Relaxed structures: amorphous SiO2/HfO2 with an oxide layer of 50% Be and 50% Li

Each slab has the added oxide between SiO2 below and HfO2 above. Learned potentials melted, quenched and relaxed it. DFT then relaxed only its middle, for up to 12 steps.

A slab (Be4Hf24Li4O102Si24), relaxed in r2SCAN:
158
Lattice="10.5 0 0 0 10.5 0 0 0 28" pbc="T T F"
O 4.413 2.258 5.44
O 3.94 5.146 5.49
O 2.058 3.404 5.629
O 4.41 7.723 5.744
O 5.436 10.142 5.831
O 2.868 0.084 5.9
O 1.858 6.798 5.899
O 9.622 7.086 5.948
Si 3.628 3.621 5.974
O 0.536 1.276 6.137
O 7.02 7.79 6.106
Si 4.308 0.776 6.188
Si 3.434 6.524 6.226
O 0.703 9.109 6.318
Si 5.616 8.594 6.395
O 10.113 3.799 6.469
Si 0.883 2.815 6.558
O 7.891 5.193 6.578
Si 0.564 7.515 6.576
Si 1.424 10.497 6.637
Si 8.194 6.815 6.699
Si 8.693 3.921 7.243
O 8.135 2.381 7.29
O 3.928 3.719 7.562
O 4.317 1.161 7.78
O 3.536 6.479 7.836
O 5.439 8.671 8.012
O 1.507 2.741 8.074
O 0.491 7.145 8.172
O 1.609 0.13 8.259
O 6.822 0.281 8.308
O 8.406 7.182 8.28
Si 4.563 2.6 8.517
Si 7.302 1.797 8.574
O 6.127 2.892 8.615
O 8.848 4.271 8.803
Si 1.221 1.483 9.061
Si 9.74 7.282 9.218
Si 6.03 9.64 9.162
O 10.126 1.444 9.262
Si 3.457 6.2 9.468
O 9.79 8.741 9.927
O 4.13 2.67 10.035
O 2.656 4.824 10
O 5.016 6.088 9.98
O 7.828 1.76 10.124
O 2.693 7.447 10.24
O 7.057 8.869 10.151
O 4.984 10.332 10.188
Si 8.808 4.668 10.345
O 9.63 6.097 10.363
O 1.763 2.053 10.464
Si 9.355 1.79 10.643
Si 2.801 3.312 10.688
O 7.27 4.774 10.833
O 9.558 3.386 11.135
Si 5.971 5.686 11.266
Si 9.922 9.347 11.435
O 9.754 0.49 11.569
Si 2.377 8.158 11.708
Si 7.097 8.491 11.723
Si 4.697 10.233 11.794
O 6.7 6.972 11.912
O 0.845 8.751 11.92
O 3.29 9.479 11.904
O 3.061 3.374 12.237
O 8.616 8.782 12.303
Li 5.003 3.048 12.426
O 5.032 5.01 12.361
O 5.938 9.356 12.485
O 4.722 1.091 12.622
O 2.754 7.118 12.856
O 1.11 4.809 13.152
Hf 3.045 5.16 13.175
O 8.587 2.889 13.744
O 9.116 6.151 13.657
Hf 9.89 4.413 13.888
Be 5.368 1.351 13.979
O 5.724 2.815 14.298
Be 5.992 9.382 14.649
O 6.406 0.405 14.689
Hf 8.9 7.678 14.876
O 7.019 8.241 14.922
O 3.302 4.623 15.006
Hf 7.62 1.985 15.12
O 10.161 9.129 15.331
O 4.721 8.795 15.377
O 10.472 4.173 15.759
Li 1.664 5.183 15.787
Hf 4.9 3.865 15.929
Be 5.916 7.659 16
O 9.348 1.401 16.128
O 5.335 6.141 16.188
Hf 2.926 8.715 16.269
O 2.291 0.16 16.38
O 1.946 6.937 16.364
O 4.099 2.128 16.477
O 6.892 3.19 16.54
O 8.842 6.59 16.457
Hf 10.328 10.065 17.107
Hf 10.32 2.813 17.211
Si 2.934 1.372 17.348
O 1.717 2.461 17.478
O 6.464 7.955 17.626
O 5.034 4.244 17.936
O 3.768 8.19 17.92
O 1.196 8.921 17.909
O 8.84 9.083 17.893
Li 7.153 9.865 17.934
Hf 5.098 6.406 18.157
O 8.752 3.312 18.327
Hf 8.433 7.151 18.263
Hf 1.636 7.057 18.394
Hf 6.703 3.332 18.527
O 10.047 1.044 18.636
O 3.478 0.71 18.722
O 7.123 1.276 18.769
O 10.324 6.295 18.81
O 6.978 5.678 18.875
O 3.247 5.944 18.914
Li 4.439 9.613 18.896
Be 8.685 1.776 18.988
O 1.628 2.16 20.518
O 5.129 2.158 20.515
O 8.63 2.158 20.515
O 1.628 7.411 20.525
O 5.128 7.409 20.52
O 8.633 7.407 20.523
O 1.63 4.885 20.718
O 5.129 4.884 20.716
O 8.632 4.883 20.715
O 1.631 10.133 20.715
O 5.131 10.132 20.712
O 8.634 10.131 20.715
Hf 3.381 0.747 21
Hf 6.883 0.746 21
Hf 10.382 0.747 21.002
Hf 3.38 5.999 21.008
Hf 6.881 5.996 21.006
Hf 10.381 5.999 21.009
Hf 1.629 3.411 22.104
Hf 5.13 3.409 22.101
Hf 8.631 3.409 22.101
Hf 1.631 8.663 22.108
Hf 5.131 8.662 22.104
Hf 8.633 8.661 22.106
O 3.382 2.116 22.471
O 6.88 2.117 22.469
O 10.378 2.115 22.474
O 3.379 4.557 22.531
O 6.88 4.557 22.529
O 10.38 4.556 22.531
O 3.386 7.367 22.48
O 6.878 7.368 22.475
O 10.379 7.366 22.483
O 3.38 9.809 22.528
O 6.882 9.809 22.527
O 10.383 9.808 22.531

A slab (Be4Hf24Li4O102Si24), relaxed in r2SCAN:
158
Lattice="10.5 0 0 0 10.5 0 0 0 28" pbc="T T F"
O 0.461 9.756 5.401
O 0.655 1.933 5.506
O 9.621 7.134 5.596
O 3.019 0.403 5.834
O 9.746 4.379 5.9
Si 1.363 0.512 6.01
Si 9.87 8.713 6.094
O 8.379 9.39 6.084
Si 10.28 2.947 6.491
Si 9.252 5.818 6.544
O 5.738 10.232 6.513
O 7.651 5.815 6.949
Si 4.124 10.233 6.891
O 8.962 2.128 7.029
O 4.944 6.432 7.027
O 3.642 8.702 6.952
Si 7.14 9.61 7.141
O 2.16 6.698 7.49
O 0.056 8.493 7.547
O 1.25 0.537 7.627
Si 6.43 6.566 7.742
Si 3.674 7.267 7.662
O 0.745 3.134 7.806
O 6.796 8.162 7.805
O 10.139 5.967 7.9
Si 0.728 7.141 8.143
O 7.773 0.113 8.255
O 4.055 0.388 8.384
Si 8.644 1.46 8.481
Si 0.999 1.764 8.663
O 10.058 1.321 9.297
O 6.143 5.999 9.263
O 3.961 7.389 9.258
O 7.77 2.436 9.45
O 2.209 1.785 9.707
Li 2.466 6.106 9.713
O 1.064 7.316 9.663
Si 3.497 0.797 9.848
Si 5.301 7.05 10.251
O 4.765 1.544 10.484
O 6.202 8.279 10.685
O 3.129 10.091 10.881
Li 6.073 10.139 10.926
Si 7.821 2.982 10.991
O 8.679 4.347 11.112
O 3.756 3.876 11.154
Be 0.875 6.967 11.181
Li 7.91 7.779 11.434
O 6.328 3.267 11.515
O 2.005 5.815 11.472
O 4.623 6.284 11.488
O 9.788 6.8 11.499
Si 4.799 2.73 11.627
O 8.507 1.816 11.899
Si 3.421 5.271 11.963
O 1.507 8.366 12.057
Si 9.08 5.529 12.163
Si 2.832 9.399 12.324
O 10.022 10.267 12.51
O 6.178 0.082 12.714
O 7.648 6.124 12.771
Si 9.48 1.203 13.026
O 4.178 8.825 12.982
O 4.394 2.11 13.05
Si 0.577 9.226 13.183
O 10.06 4.92 13.287
O 0.144 2.303 13.368
O 3.57 4.961 13.514
O 1.932 10.153 13.492
Be 5.645 1.348 13.681
Si 5.576 9.422 13.657
O 6.574 8.175 13.988
Si 10.435 3.677 14.246
Si 7.105 6.642 14.247
O 10.41 8.27 14.215
O 6.543 2.429 14.346
Li 3.065 3.186 14.354
O 8.723 0.951 14.465
Be 4.514 5.017 14.66
O 5.855 5.783 14.857
O 5.231 10.387 14.931
O 1.288 4.064 15.032
Si 7.895 2.245 15.112
O 9.021 3.457 15.102
O 8.489 6.544 15.147
Be 9.9 7.271 15.204
O 3.935 4.331 15.97
O 0.131 6.784 16.506
O 7.623 1.741 16.643
Hf 1.846 5.227 16.719
O 3.457 1.357 16.814
O 3.475 6.577 16.836
O 3.352 9.331 16.797
O 0.07 9.447 16.813
O 0.103 1.469 16.931
O 7.035 4.264 16.864
O 7.059 9.713 16.973
Hf 5.061 10.44 16.974
Hf 8.701 5.397 17.14
Hf 5.336 5.452 17.121
O 6.937 6.796 17.071
Hf 8.906 0.089 17.248
O 10.48 4.442 17.178
Hf 1.749 0.072 17.275
O 2.083 3.829 18.14
Hf 0.088 7.923 18.315
Hf 3.435 7.897 18.35
Hf 3.634 2.605 18.373
Hf 0.061 2.839 18.379
Hf 7.054 2.811 18.353
Hf 7 8.184 18.421
O 5.197 3.873 18.472
O 5.16 9.086 18.51
O 5.405 1.304 18.629
O 8.861 9.105 18.64
O 8.724 3.858 18.672
O 1.699 6.545 18.718
O 1.739 9.139 18.711
O 8.785 1.323 18.846
O 8.912 6.575 18.763
O 1.825 1.362 18.865
O 5.16 6.572 18.854
O 0.039 2.46 20.477
O 3.536 2.461 20.474
O 7.037 2.462 20.475
O 0.041 7.713 20.471
O 3.539 7.711 20.472
O 7.041 7.713 20.471
O 0.035 5.184 20.671
O 3.539 5.185 20.67
O 7.036 5.184 20.669
O 0.038 10.433 20.671
O 3.538 10.434 20.667
O 7.04 10.436 20.669
Hf 1.788 1.048 20.959
Hf 5.289 1.049 20.956
Hf 8.79 1.05 20.96
Hf 1.787 6.298 20.955
Hf 5.288 6.3 20.956
Hf 8.786 6.298 20.957
Hf 0.037 3.712 22.061
Hf 3.537 3.712 22.059
Hf 7.035 3.712 22.059
Hf 0.038 8.96 22.058
Hf 3.538 8.962 22.057
Hf 7.039 8.963 22.057
O 1.788 2.417 22.432
O 5.287 2.416 22.429
O 8.789 2.417 22.432
O 1.787 7.667 22.426
O 5.29 7.668 22.427
O 8.788 7.667 22.428
O 1.787 4.858 22.482
O 5.287 4.858 22.484
O 8.784 4.858 22.485
O 1.789 10.108 22.485
O 5.287 10.108 22.481
O 8.787 10.109 22.486

A slab (Be4Hf24Li4O102Si24), relaxed in r2SCAN:
158
Lattice="10.5 0 0 0 10.5 0 0 0 28" pbc="T T F"
O 3.448 8.718 5.417
O 6.03 9.548 5.547
O 0.634 7.739 5.572
O 8.596 8.468 5.905
O 4.009 0.845 6.013
Si 2.166 7.961 6.143
Si 4.506 9.771 6.128
O 7.993 0.663 6.178
O 9.42 3.087 6.297
Si 7.485 9.611 6.32
O 9.349 5.873 6.388
O 2.666 6.396 6.369
O 3.148 3.468 6.481
Si 9.773 7.464 6.461
O 10.472 0.589 6.563
Si 9.185 1.55 6.856
Si 3.411 1.947 7.076
Si 9.834 4.478 7.102
Si 2.521 4.906 7.077
O 0.948 4.583 7.251
O 1.863 9.152 7.257
Si 1.078 0.036 7.619
O 2.069 1.305 7.734
O 4.611 9.432 7.726
O 7.209 9.273 7.883
O 10.144 7.732 8.038
O 4.399 2.02 8.373
O 3.348 5.159 8.434
O 8.902 1.745 8.457
O 9.188 4.302 8.591
Si 5.838 8.989 8.68
O 0.243 10.16 8.959
O 5.655 7.423 9.069
Si 8.336 3.032 9.3
O 6.712 2.686 9.447
Si 10.172 8.675 9.362
Si 5.117 2.349 9.762
O 6.208 9.843 9.997
Si 3.61 5.019 10.068
O 8.715 8.714 10.095
O 4.47 3.698 10.34
O 0.771 7.995 10.33
Si 6.019 6.769 10.528
O 7.2 5.66 10.617
O 4.6 1.19 10.794
O 8.77 3.441 10.809
O 4.546 6.178 10.758
Si 7.466 9.35 10.929
O 2.271 5.04 11.017
O 2.798 9.522 11.061
Si 8.168 4.739 11.592
O 6.541 7.995 11.597
Si 1.615 8.527 11.597
Si 3.801 0.14 11.752
O 7.92 10.431 11.949
O 9.295 5.613 12.354
O 2.229 7.274 12.407
Si 2.369 5.666 12.54
O 0.514 9.162 12.614
O 2.763 0.98 12.679
O 7.208 4.064 12.706
O 4.821 9.883 12.722
Be 5.751 8.732 13.02
O 3.827 5.312 13.109
Be 8.039 0.214 13.463
O 1.221 5.2 13.679
O 6.945 9.407 14.043
O 7.472 1.684 14.073
Si 7.448 3.296 14.136
Si 2.405 0.967 14.246
O 5.459 7.494 14.195
Si 0.109 9.448 14.163
O 9.41 0.017 14.273
Hf 9.656 6.001 14.258
Li 5.54 0.471 14.361
O 7.896 6.858 14.402
O 1.548 2.327 14.472
Hf 5.072 5.46 14.614
O 8.816 4.098 14.799
O 1.412 10.253 14.775
O 6.154 3.861 14.908
Si 6.876 8.023 14.89
O 10.238 8.041 14.98
O 3.747 0.906 15.123
Li 10.323 1.522 15.123
Hf 1.543 4.045 15.456
O 3.431 4.647 15.483
Li 7.748 0.706 15.913
O 0.271 5.486 16.217
O 7.001 8.172 16.475
O 0.167 2.792 16.589
O 6.057 0.115 16.655
O 5.472 5.83 16.664
O 7.986 2.374 16.89
O 8.392 6.031 16.986
Hf 4.121 0.556 17.108
Hf 9.025 4.078 17.072
Hf 9.136 7.954 17.144
O 4.87 2.659 17.235
O 8.828 9.909 17.175
Hf 4.109 4.505 17.435
O 3.468 9.214 17.535
O 2.143 4.075 17.626
O 3.028 6.501 17.965
Be 3.903 7.835 17.99
O 2.469 1.208 18.065
Be 9.016 0.495 18.23
Hf 1.179 5.941 18.337
Hf 6.738 6.155 18.349
Hf 6.665 9.576 18.328
Hf 1.044 2.416 18.413
Hf 6.575 2.401 18.379
O 0.149 7.618 18.435
O 7.618 4.241 18.536
Li 2.01 9.86 18.744
O 10.385 4.322 18.804
O 5.276 7.793 18.78
O 7.903 7.871 18.76
O 5.19 0.685 18.929
O 7.697 0.751 18.934
O 10.319 0.927 18.859
O 5.246 4.545 18.997
O 1.165 2.58 20.522
O 6.415 2.57 20.523
O 1.167 6.068 20.517
O 6.416 6.072 20.52
O 1.167 9.571 20.521
O 6.417 9.566 20.522
O 3.889 2.569 20.715
O 9.138 2.574 20.713
O 3.891 6.069 20.713
O 9.141 6.072 20.71
O 3.891 9.568 20.713
O 9.143 9.574 20.715
Hf 5.006 0.819 21.006
Hf 10.255 0.825 21.005
Hf 5.006 4.321 21.005
Hf 10.258 4.323 21.003
Hf 5.009 7.819 21.006
Hf 10.258 7.82 21.001
Hf 2.421 2.571 22.104
Hf 7.671 2.571 22.106
Hf 2.422 6.068 22.101
Hf 7.674 6.069 22.103
Hf 2.422 9.568 22.103
Hf 7.673 9.569 22.104
O 1.129 0.826 22.475
O 3.569 0.817 22.528
O 6.378 0.82 22.476
O 8.819 0.822 22.531
O 1.13 4.326 22.479
O 3.571 4.319 22.529
O 6.381 4.323 22.476
O 8.822 4.321 22.529
O 1.131 7.82 22.473
O 3.571 7.818 22.529
O 6.381 7.821 22.479
O 8.823 7.819 22.525

A slab (Be4Hf24Li4O102Si24), relaxed in r2SCAN:
158
Lattice="10.5 0 0 0 10.5 0 0 0 27" pbc="T T F"
O 0.962 0.732 5.13
O 6.463 9.793 5.076
O 8.982 10.395 5.137
O 8.366 7.775 5.314
O 3.79 0.089 5.358
O 9.45 2.54 5.378
O 7.145 3.904 5.457
Si 9.97 1.032 5.737
O 9.337 5.275 5.687
Si 7.912 9.303 5.655
O 4.889 5.607 5.76
O 4.597 8.189 5.805
Si 5.062 9.721 5.914
Si 2.286 0.317 5.994
O 4.737 3.018 6
Si 8.681 3.822 6.025
Si 5.747 4.28 6.192
Si 9.066 6.73 6.369
Si 4.341 6.861 6.665
O 0.046 7.358 6.699
O 1.889 9.407 6.706
O 2.49 1.681 6.867
O 2.732 6.909 7.011
Si 3.699 2.698 7.19
Si 1.471 7.931 7.263
O 7.829 9.237 7.289
O 9.979 0.842 7.353
O 5.452 10.163 7.454
O 8.748 3.639 7.645
O 8.011 6.479 7.629
O 3.157 4.156 7.73
O 6.177 4.528 7.743
O 5.326 6.929 7.975
Si 6.609 5.971 8.35
Si 6.807 9.943 8.344
O 4.516 2.015 8.409
O 0.675 4.201 8.369
O 7.567 0.88 8.707
Si 9.255 0.855 8.8
O 1.159 8.218 8.845
Si 9.737 3.727 8.942
Li 6.398 2.675 9.067
Si 2.157 4.204 9.06
O 9.689 10 9.498
O 9.662 2.224 9.556
O 6.705 8.985 9.622
O 2.531 2.808 9.846
Si 3.896 1.946 9.923
O 6.701 5.678 9.882
O 9.38 7.436 9.923
Si 10.482 8.639 9.908
O 9.246 4.786 10.026
O 2.285 5.385 10.164
O 3.548 0.418 10.26
O 5.09 2.64 10.816
Si 9.372 6.15 10.916
Si 6.466 8.895 11.254
O 0.543 8.883 11.376
Si 6.578 6.019 11.46
O 5.709 7.414 11.505
O 5.628 10.235 11.527
Si 1.581 5.309 11.715
O 0.245 6.23 11.726
Si 4.034 10.364 11.736
O 1.037 3.82 11.871
O 8.111 6.161 11.93
O 1.062 0.816 12.035
O 5.823 4.819 12.149
Li 3.762 7.276 12.187
O 7.666 8.887 12.258
Si 5.208 3.319 12.391
O 3.512 9.046 12.434
Si 0.509 9.926 12.643
O 3.622 1.041 12.759
O 3.682 3.635 12.805
Hf 1.968 2.365 12.888
O 2.55 5.944 12.851
O 9.594 10.245 13.317
O 6.102 2.494 13.404
O 1.342 9.172 13.831
Be 3.178 4.806 13.944
Li 1.261 7.251 14.152
Hf 8.034 9.538 14.151
Hf 3.025 10.136 14.415
O 1.852 1.31 14.577
O 1.896 3.874 14.563
O 5.125 10.417 14.674
O 4.257 5.375 15.008
Be 4.684 6.88 15.139
O 6.014 7.679 15.168
O 7.8 0.603 15.361
Hf 5.889 1.807 15.357
Be 2.377 2.557 15.421
O 8.67 8.16 15.359
O 4.003 2.577 15.502
O 0.26 6.341 15.457
O 3.587 7.966 15.578
O 9.332 3.809 15.845
Be 7.28 7.488 16.086
Hf 0.64 4.558 16.206
O 3.132 10.449 16.404
O 6.309 3.535 16.549
Hf 5.223 9.324 16.468
O 1.558 2.609 16.82
Hf 4.273 4.238 16.877
O 7.761 6.228 16.916
O 2.416 5.273 17.04
Hf 9.8 7.362 16.962
O 6.004 0.659 17.094
O 6.952 8.758 17.235
Hf 8.164 4.129 17.312
O 1.161 7.994 17.338
Hf 8.03 0.25 17.511
Hf 2.9 7.252 17.495
Hf 2.531 1.179 17.74
O 8.81 2.103 17.902
O 9.954 5.443 17.896
O 9.405 9.29 17.93
O 4.039 2.336 18.041
O 4.681 5.848 17.969
O 4.173 8.832 18.076
Li 6.724 7.164 18.326
O 8.171 0.406 19.64
O 8.172 3.902 19.64
O 8.174 7.4 19.637
O 2.918 0.4 19.654
O 2.919 3.89 19.661
O 2.921 7.388 19.653
O 0.196 0.402 19.849
O 5.442 0.402 19.837
O 5.444 3.9 19.843
O 0.2 7.402 19.844
O 5.445 7.398 19.834
O 0.197 3.9 19.852
Hf 4.324 2.15 20.139
Hf 9.581 2.152 20.132
Hf 4.327 5.648 20.138
Hf 9.582 5.652 20.128
Hf 4.329 9.148 20.131
Hf 9.584 9.152 20.129
Hf 1.664 0.398 21.24
Hf 6.912 0.402 21.222
Hf 1.662 3.897 21.245
Hf 6.916 3.902 21.225
Hf 1.664 7.397 21.238
Hf 6.915 7.401 21.22
O 2.955 2.142 21.618
O 8.203 2.156 21.597
O 2.954 5.646 21.613
O 8.204 5.656 21.592
O 2.956 9.143 21.601
O 8.203 9.152 21.59
O 0.512 2.149 21.669
O 5.764 2.152 21.659
O 0.511 5.652 21.665
O 5.764 5.655 21.659
O 0.513 9.15 21.666
O 5.764 9.152 21.652

A slab (Be4Hf24Li4O102Si24), relaxed in r2SCAN:
158
Lattice="10.5 0 0 0 10.5 0 0 0 28" pbc="T T F"
O 3.967 4.629 5.354
O 3.258 1.998 5.59
O 1.226 3.705 5.646
O 4.621 7.228 5.687
Si 2.859 3.557 5.949
O 6.643 5.344 6.017
Si 5.016 5.669 6.101
O 9.648 1.973 6.418
O 9.304 4.615 6.397
O 6.356 9.007 6.352
O 3.869 9.921 6.406
O 8.404 7.239 6.455
Si 10.417 3.417 6.628
Si 4.815 8.59 6.621
O 8.76 9.915 6.579
Si 3.644 0.997 6.836
Si 8.084 5.656 6.782
Si 7.81 8.662 6.984
Si 8.967 0.831 7.367
O 5.014 1.647 7.425
O 2.965 3.715 7.561
O 4.716 5.544 7.679
O 7.546 1.38 7.925
O 2.458 1.23 7.979
O 0.539 3.223 8.147
O 4.599 8.04 8.151
O 2.336 6.853 8.335
O 8.011 5.58 8.411
Si 2.073 2.758 8.513
Si 6.07 1.26 8.572
Si 3.93 6.607 8.577
O 7.625 8.585 8.617
O 9.85 0.458 8.661
O 5.637 10.237 8.941
O 10.43 6.488 9.135
O 0.984 8.976 9.226
Si 1.268 7.398 9.426
O 5.744 2.411 9.665
Si 8.996 5.832 9.661
Si 10.487 10.126 9.868
O 2.293 3.011 10.087
O 4.248 6.168 10.09
Si 7.955 8.48 10.179
Be 5.804 10.016 10.476
O 9.027 4.441 10.553
O 8.261 6.918 10.611
O 9.262 9.337 10.609
O 0.665 0.647 10.899
O 1.994 7.198 10.923
O 6.637 8.828 11.004
Si 5.591 2.149 11.249
Si 3.319 6.347 11.389
O 5.612 0.601 11.556
Si 2.739 3.344 11.602
Be 0.432 1.828 11.745
O 6.87 3.024 11.759
Si 8.311 3.698 11.808
O 4.213 2.784 11.897
O 2.75 4.928 11.901
Li 6.448 7.251 11.892
O 9.38 2.398 12.191
O 4.419 6.978 12.447
O 1.491 2.763 12.557
O 8.186 4.668 13.069
O 7.335 7.083 13.525
Si 9.315 1.952 13.823
O 10.347 0.691 13.93
Be 1.029 3.323 14.081
Si 7.358 5.623 14.116
Si 4.676 6.589 14.058
O 7.807 1.585 14.185
O 5.687 5.294 14.267
Li 7.288 8.715 14.316
O 3.14 6.175 14.393
Li 2.319 7.824 14.378
O 10.029 3.19 14.545
O 5.063 7.86 14.935
O 1.373 9.202 15
Si 10.471 9.991 15.04
O 2.042 3.785 15.086
O 9.069 9.207 15.117
O 5.97 10.187 15.095
Be 2.941 4.981 15.243
Si 6.753 1.071 15.327
Li 3.914 1.303 15.435
O 5.612 2.21 15.528
O 7.991 5.256 15.563
O 0.086 0.037 16.638
O 7.731 0.678 16.597
Hf 5.146 9.016 16.623
O 3.563 4.992 16.697
O 3.499 10.321 16.666
Hf 9.032 4.092 16.821
O 0.28 5.213 16.842
O 3.412 7.798 16.903
O 3.49 2.463 17
O 0.101 2.677 17.008
Hf 5.235 3.628 17.036
O 7.08 8.171 16.973
O 0.042 8.01 17.11
O 7.218 3.189 17.222
Hf 1.831 9.116 17.18
Hf 8.829 9.208 17.216
Hf 1.796 3.813 17.281
O 5.532 0.135 18.15
O 5.563 5.393 18.112
O 8.709 5.447 18.298
Hf 3.679 1.063 18.422
Hf 7.229 1.475 18.43
Hf 0.123 6.498 18.421
Hf 3.639 6.459 18.38
Hf 0.078 1.294 18.458
Hf 7.071 6.722 18.456
O 1.827 0.059 18.597
O 8.877 0.09 18.698
O 1.94 5.322 18.688
O 5.301 2.603 18.836
O 5.268 7.836 18.845
O 1.827 2.573 18.93
O 8.946 2.631 18.934
O 1.871 7.836 18.883
O 8.816 7.886 18.916
O 0.104 1.449 20.544
O 3.609 1.45 20.549
O 7.106 1.452 20.547
O 0.107 6.699 20.545
O 3.609 6.7 20.547
O 7.102 6.7 20.549
O 0.108 3.975 20.74
O 3.61 3.977 20.74
O 7.104 3.978 20.741
O 0.107 9.227 20.74
O 3.61 9.226 20.741
O 7.105 9.228 20.739
Hf 1.859 2.861 21.027
Hf 5.356 2.86 21.032
Hf 8.856 2.861 21.029
Hf 1.857 8.112 21.026
Hf 5.357 8.11 21.03
Hf 8.856 8.112 21.029
Hf 0.108 0.199 22.129
Hf 3.61 0.196 22.132
Hf 7.108 0.197 22.131
Hf 0.108 5.447 22.128
Hf 3.609 5.446 22.131
Hf 7.106 5.446 22.133
O 1.853 1.492 22.501
O 5.361 1.491 22.507
O 8.859 1.491 22.504
O 1.854 6.741 22.498
O 5.357 6.739 22.505
O 8.859 6.738 22.499
O 1.86 4.299 22.555
O 5.355 4.296 22.562
O 8.857 4.297 22.555
O 5.358 9.548 22.558
O 8.856 9.549 22.555
O 1.86 9.551 22.553

A slab (Be4Hf24Li4O102Si24), relaxed in r2SCAN:
158
Lattice="10.5 0 0 0 10.5 0 0 0 28" pbc="T T F"
O 2.502 4.258 5.28
O 5.231 5.897 5.502
O 10.445 3.09 5.698
Si 3.899 4.96 5.929
O 7.493 2.953 6.124
O 7.966 6.501 6.159
Si 1.437 3.488 6.293
O 4.702 3.563 6.257
Si 9.06 3.06 6.639
Si 6.396 6.218 6.646
O 0.376 6.528 6.671
O 3.147 6.063 6.902
O 2.119 2.193 6.957
Si 6.14 3.351 7.006
Si 9.309 6.097 7.041
O 9.16 4.525 7.283
O 5.918 7.503 7.502
O 6.425 4.864 7.583
Si 1.668 5.991 7.592
O 9.197 1.808 7.672
O 1.319 4.409 7.653
O 5.834 2.175 8.076
O 5.696 10.062 8.24
O 3.481 0.656 8.322
Si 2.323 1.757 8.509
O 9.209 6.753 8.49
Si 5.029 0.92 8.74
Si 6.169 8.598 8.661
O 7.749 8.847 8.852
O 0.892 1.212 9.031
O 1.892 6.64 9.072
Si 9.854 1.72 9.154
Si 8.93 7.954 9.522
O 2.967 2.741 9.658
O 10.436 8.547 9.752
O 8.732 0.821 9.914
O 9.918 3.149 9.89
O 5.218 8.089 9.899
O 5.844 1.095 10.226
Si 1.201 7.598 10.201
O 8.25 5.025 10.629
O 2.475 8.548 10.581
Si 7.402 1.108 10.894
O 8.233 7.574 10.964
Si 3.997 8.135 10.996
Si 2.947 3.432 11.14
Si 9.004 3.686 11.105
O 1.839 4.579 11.123
O 0.555 6.715 11.405
O 7.863 2.602 11.514
O 4.363 4.154 11.469
O 6.157 6.142 11.593
Si 7.752 6.165 11.643
Li 6.672 8.939 11.677
O 3.785 6.746 11.814
O 4.591 9.333 11.907
O 7.432 0.006 12.02
O 10.038 4.237 12.245
Si 0.822 5.273 12.164
Si 4.807 5.525 12.225
O 2.532 2.409 12.325
O 8.19 6.059 13.175
O 2.522 10.49 13.216
Si 4.142 10.059 13.3
Si 2.155 1.557 13.637
O 1.31 5.532 13.645
Li 6.897 0.465 13.688
O 5.064 0.758 13.712
O 4.998 5.281 13.8
Li 0.895 9.555 13.786
O 0.534 1.485 13.974
O 4.2 8.841 14.369
Be 1.804 6.573 14.611
O 1.259 8.059 14.839
Hf 8.711 5.308 14.927
O 2.868 1.899 15.021
O 9.579 3.544 15.031
O 7.117 9.643 15.113
Si 10.167 2.081 15.262
O 8.886 1.078 15.457
Li 4.594 1.213 15.454
O 3.081 6.51 15.531
Be 5.683 9.047 15.555
Hf 5.011 5.803 15.721
O 9.701 6.667 15.711
Be 0.034 7.938 15.949
O 5.669 7.556 16.034
Hf 2.98 8.537 15.992
Si 8.312 10.162 16.058
O 7.117 5.174 16.189
O 9.668 9.288 16.285
Be 2.233 1.328 16.365
O 4.703 9.986 16.47
O 1.851 10.237 16.506
O 0.716 2.111 16.558
O 7.52 2.838 17.448
O 0.899 7.909 17.422
O 3.363 1.571 17.505
O 4.306 4.882 17.489
O 7.651 10.232 17.577
O 0.462 4.808 17.692
O 3.672 8.128 17.877
Hf 0.474 9.906 18.095
Hf 7.494 4.797 18.22
Hf 4.228 10.237 18.365
Hf 0.432 3.003 18.472
O 8.791 6.416 18.532
O 9.844 1.119 18.566
Hf 4.188 3.013 18.579
Hf 7.652 1.497 18.741
Hf 0.439 6.465 18.692
O 6.255 6.475 18.663
Hf 7.555 8.089 18.663
O 5.546 1.297 18.819
Hf 4.126 6.56 18.895
O 2.244 9.891 19.144
O 2.312 3.442 19.166
O 9.156 3.761 19.19
O 5.922 3.93 19.233
O 9.4 8.943 19.153
O 5.826 9.109 19.188
O 2.291 6.163 19.336
O 0.567 2.533 20.762
O 4.064 2.533 20.762
O 7.566 2.536 20.761
O 0.568 7.784 20.764
O 4.065 7.784 20.765
O 7.569 7.785 20.764
O 0.572 5.061 20.959
O 4.071 5.06 20.958
O 7.571 5.062 20.956
O 0.57 10.309 20.958
O 4.07 10.309 20.958
O 7.57 10.311 20.955
Hf 2.32 3.945 21.248
Hf 5.821 3.946 21.246
Hf 9.321 3.947 21.246
Hf 2.32 9.196 21.25
Hf 5.82 9.197 21.247
Hf 9.32 9.197 21.248
Hf 0.571 1.282 22.346
Hf 4.071 1.282 22.346
Hf 7.571 1.283 22.345
Hf 0.572 6.532 22.349
Hf 4.072 6.53 22.349
Hf 7.572 6.531 22.348
O 2.317 2.575 22.721
O 5.818 2.576 22.717
O 9.318 2.576 22.718
O 2.317 7.825 22.724
O 5.818 7.826 22.72
O 9.32 7.826 22.721
O 2.321 0.134 22.772
O 5.822 0.135 22.771
O 9.32 0.135 22.772
O 2.323 5.383 22.773
O 5.823 5.385 22.772
O 9.322 5.385 22.772
